Relaxed structures: Pm-3m KNiF3(100) on Fd-3m Ge(100)

1 cell of KNiF3(100) on 2 of Ge(100), with [01-1] along [001]; the film is strained by +0.7% and +0.7% in the plane and −0.2% along its normal. The learned potential PET-MAD placed the film on the substrate, for up to three pairs of terminations. DFT then relaxed up to 6 Å on each side of the interface, with the rest of the substrate held and the rest of the film rigid, and the same atoms of each slab alone.

The interface (30 F, 32 Ge, 4 H, 10 K and 10 Ni atoms), relaxed in r2SCAN+rVV10:
86
Lattice="4.0008 4.0008 0 -4.0008 4.0008 0 0 0 56" pbc="T T F"
H -1.188 2.007 6.548
H 1.194 2.016 6.543
H -1.188 6.008 6.548
H 1.194 6.016 6.543
Ge 0.005 2.009 7.488
Ge 0.005 6.01 7.488
Ge 0.003 0.008 8.865
Ge 0.003 4.009 8.865
Ge -1.997 4.005 10.274
Ge 2.004 4.005 10.274
Ge -2 2.005 11.695
Ge 2.001 2.005 11.695
Ge 0 2 13.112
Ge 0 6.001 13.112
Ge 0 0 14.526
Ge 0 4.001 14.526
Ge -2 4.001 15.941
Ge 2 4.001 15.941
Ge -2 2 17.355
Ge 2 2 17.355
Ge 0 2 18.77
Ge 0 6.001 18.77
Ge 0 0 20.184
Ge 0 4.001 20.184
Ge -2 4.001 21.599
Ge 2 4.001 21.599
Ge -2 2 23.013
Ge 2 2 23.013
Ge 0.003 2.001 24.409
Ge 0.015 6.002 24.519
Ge 0.048 0.083 25.915
Ge 0.048 3.92 25.915
Ge -1.951 3.953 27.395
Ge 2.05 4.052 27.395
Ge -1.014 6.003 28.488
Ge 1.488 6.003 28.805
F -1.187 6.006 30.483
Ni 1.24 6.008 31.204
Ni 1.025 2.007 31.352
F -2.941 4.024 31.367
F 1.062 3.991 31.37
F -0.862 2.008 31.665
F 1.323 2.007 33.296
K -0.879 4.008 33.327
K 3.122 4.009 33.327
F 0.95 6.009 33.262
F -0.868 2.009 35.23
Ni 1.144 2.009 35.287
F -2.87 4.01 35.29
F 1.131 4.008 35.29
Ni 1.117 6.01 35.263
F -0.87 6.01 35.36
F 1.131 2.009 37.263
K -0.869 4.009 37.263
K 3.131 4.009 37.263
F 1.131 6.01 37.263
F -0.869 2.009 39.247
Ni 1.131 2.009 39.247
F -2.87 4.009 39.247
F 1.131 4.009 39.247
F -0.869 6.01 39.247
Ni 1.131 6.01 39.247
F 1.131 2.009 41.23
K -0.869 4.009 41.23
K 3.131 4.009 41.23
F 1.131 6.01 41.23
F -0.869 2.009 43.214
Ni 1.131 2.009 43.214
F -2.87 4.009 43.214
F 1.131 4.009 43.214
F -0.869 6.01 43.214
Ni 1.131 6.01 43.214
F 1.13 2.008 45.186
K -0.872 4.008 45.169
K 3.129 4.008 45.166
F 1.129 6.01 45.185
F -0.871 2.008 47.147
F -2.871 4.009 47.146
F 1.128 4.009 47.145
F -0.871 6.008 47.146
Ni 1.129 2.009 47.166
Ni 1.13 6.01 47.165
K -0.867 4.01 49.036
K 3.131 4.008 49.035
F 1.128 2.01 49.13
F 1.127 6.009 49.129

The strained slab of Pm-3m KNiF3(100) alone (30 F, 10 K and 10 Ni atoms), relaxed in r2SCAN+rVV10:
50
Lattice="4.0008 4.0008 0 -4.0008 4.0008 0 0 0 32" pbc="T T F"
F -0.877 2.015 7.098
F -2.877 4.015 7.095
F 1.123 4.015 7.096
F -0.877 6.015 7.095
Ni 1.124 2.015 7.154
Ni 1.124 6.016 7.154
K -0.876 4.014 9.037
K 3.124 4.015 9.038
F 1.127 2.014 9.1
F 1.123 6.015 9.1
F -0.874 2.015 11.072
Ni 1.127 2.013 11.079
F -2.876 4.014 11.074
F 1.128 4.014 11.073
F -0.874 6.013 11.075
Ni 1.126 6.014 11.079
F 1.129 2.012 13.054
K -0.872 4.013 13.054
K 3.129 4.013 13.054
F 1.129 6.013 13.054
F -0.872 2.012 15.038
Ni 1.129 2.012 15.038
F -2.872 4.013 15.038
F 1.129 4.013 15.038
F -0.872 6.013 15.038
Ni 1.129 6.013 15.038
F 1.129 2.012 17.022
K -0.872 4.013 17.022
K 3.129 4.013 17.022
F 1.129 6.013 17.022
F -0.872 2.012 19.005
Ni 1.129 2.012 19.005
F -2.872 4.013 19.005
F 1.129 4.013 19.005
F -0.872 6.013 19.005
Ni 1.129 6.013 19.005
F 1.127 2.012 20.978
K -0.874 4.011 20.96
K 3.127 4.012 20.958
F 1.127 6.013 20.976
F -0.874 2.012 22.938
F -2.874 4.013 22.938
F 1.126 4.012 22.937
F -0.874 6.012 22.937
Ni 1.126 2.013 22.957
Ni 1.128 6.013 22.956
K -0.869 4.013 24.828
K 3.128 4.011 24.826
F 1.126 2.013 24.922
F 1.124 6.012 24.92

The interface (30 F, 32 Ge, 4 H, 10 K and 10 Ni atoms), relaxed in r2SCAN+rVV10:
86
Lattice="4.0008 4.0008 0 -4.0008 4.0008 0 0 0 57.6" pbc="T T F"
H -1.188 2.007 7.215
H 1.194 2.016 7.209
H -1.188 6.008 7.215
H 1.194 6.016 7.209
Ge 0.005 2.009 8.154
Ge 0.005 6.01 8.154
Ge 0.003 0.008 9.531
Ge 0.003 4.009 9.531
Ge -1.997 4.005 10.94
Ge 2.004 4.005 10.94
Ge -2 2.005 12.361
Ge 2.001 2.005 12.361
Ge 0 2 13.778
Ge 0 6.001 13.778
Ge 0 0 15.192
Ge 0 4.001 15.192
Ge -2 4.001 16.607
Ge 2 4.001 16.607
Ge -2 2 18.021
Ge 2 2 18.021
Ge 0 2 19.436
Ge 0 6.001 19.436
Ge 0 0 20.85
Ge 0 4.001 20.85
Ge -2 4.001 22.265
Ge 2 4.001 22.265
Ge -2 2 23.679
Ge 2 2 23.679
Ge 0.008 1.999 25.042
Ge -0.005 6 25.154
Ge -0.021 0.08 26.53
Ge -0.021 3.919 26.529
Ge 2.007 3.905 28
Ge -1.992 4.103 28.002
Ge 1.018 6.005 28.807
Ge -1.435 6.005 29.587
F -1.54 4.021 32.523
F 2.458 4.083 32.522
K 0.464 2.052 32.646
K 0.459 6.053 32.7
F -1.538 2.053 34.542
F -3.541 4.055 34.525
Ni -1.54 4.05 34.493
F 0.46 4.051 34.527
Ni 2.461 4.056 34.493
F -1.542 6.053 34.513
K 0.462 2.054 36.51
F 2.462 4.048 36.49
F -1.54 4.06 36.49
K 0.461 6.054 36.515
F -1.539 2.054 38.474
F -3.54 4.054 38.474
Ni -1.539 4.054 38.474
F 0.461 4.054 38.474
Ni 2.461 4.054 38.474
F -1.539 6.055 38.474
K 0.461 2.054 40.458
F -1.539 4.054 40.458
F 2.461 4.054 40.458
K 0.461 6.055 40.458
F -1.539 2.054 42.442
F -3.54 4.054 42.442
Ni -1.539 4.054 42.442
F 0.461 4.054 42.442
Ni 2.461 4.054 42.442
F -1.539 6.055 42.442
K 0.461 2.054 44.425
F -1.539 4.054 44.425
F 2.461 4.054 44.425
K 0.461 6.055 44.425
F -1.54 2.054 46.399
F -3.542 4.053 46.4
Ni -1.541 4.056 46.39
F 0.46 4.056 46.401
Ni 2.461 4.055 46.389
F -1.543 6.056 46.399
K 0.462 2.054 48.419
F -1.541 4.055 48.359
F 2.459 4.054 48.359
K 0.461 6.059 48.417
Ni -1.542 4.056 50.288
Ni 2.46 4.056 50.288
F -1.544 2.056 50.399
F -3.542 4.055 50.397
F 0.459 4.056 50.397
F -1.543 6.056 50.398

The strained slab of Pm-3m KNiF3(100) alone (30 F, 10 K and 10 Ni atoms), relaxed in r2SCAN+rVV10:
50
Lattice="4.0008 4.0008 0 -4.0008 4.0008 0 0 0 32" pbc="T T F"
F -1.543 4.058 7.058
F 2.458 4.058 7.058
K 0.458 2.057 7.194
K 0.458 6.057 7.194
Ni -1.542 4.058 9.026
Ni 2.459 4.058 9.026
F -1.542 2.057 9.055
F -3.543 4.058 9.055
F 0.458 4.058 9.055
F -1.542 6.058 9.055
K 0.46 2.057 11.041
F -1.541 4.058 11.019
F 2.46 4.058 11.019
K 0.46 6.058 11.041
F -1.539 2.058 12.997
F -3.539 4.058 12.997
Ni -1.539 4.058 12.997
F 0.462 4.058 12.997
Ni 2.462 4.058 12.997
F -1.539 6.059 12.997
K 0.462 2.058 14.98
F -1.539 4.058 14.98
F 2.462 4.058 14.98
K 0.462 6.059 14.98
F -1.539 2.058 16.964
F -3.539 4.058 16.964
Ni -1.539 4.058 16.964
F 0.462 4.058 16.964
Ni 2.462 4.058 16.964
F -1.539 6.059 16.964
K 0.462 2.058 18.948
F -1.539 4.058 18.948
F 2.462 4.058 18.948
K 0.462 6.059 18.948
F -1.539 2.058 20.922
F -3.542 4.057 20.923
Ni -1.54 4.06 20.913
F 0.46 4.06 20.923
Ni 2.462 4.059 20.912
F -1.542 6.06 20.922
K 0.462 2.058 22.942
F -1.54 4.059 22.882
F 2.46 4.058 22.881
K 0.461 6.062 22.939
Ni -1.541 4.06 24.811
Ni 2.461 4.06 24.811
F -1.544 2.059 24.921
F -3.541 4.059 24.919
F 0.459 4.059 24.919
F -1.543 6.06 24.921
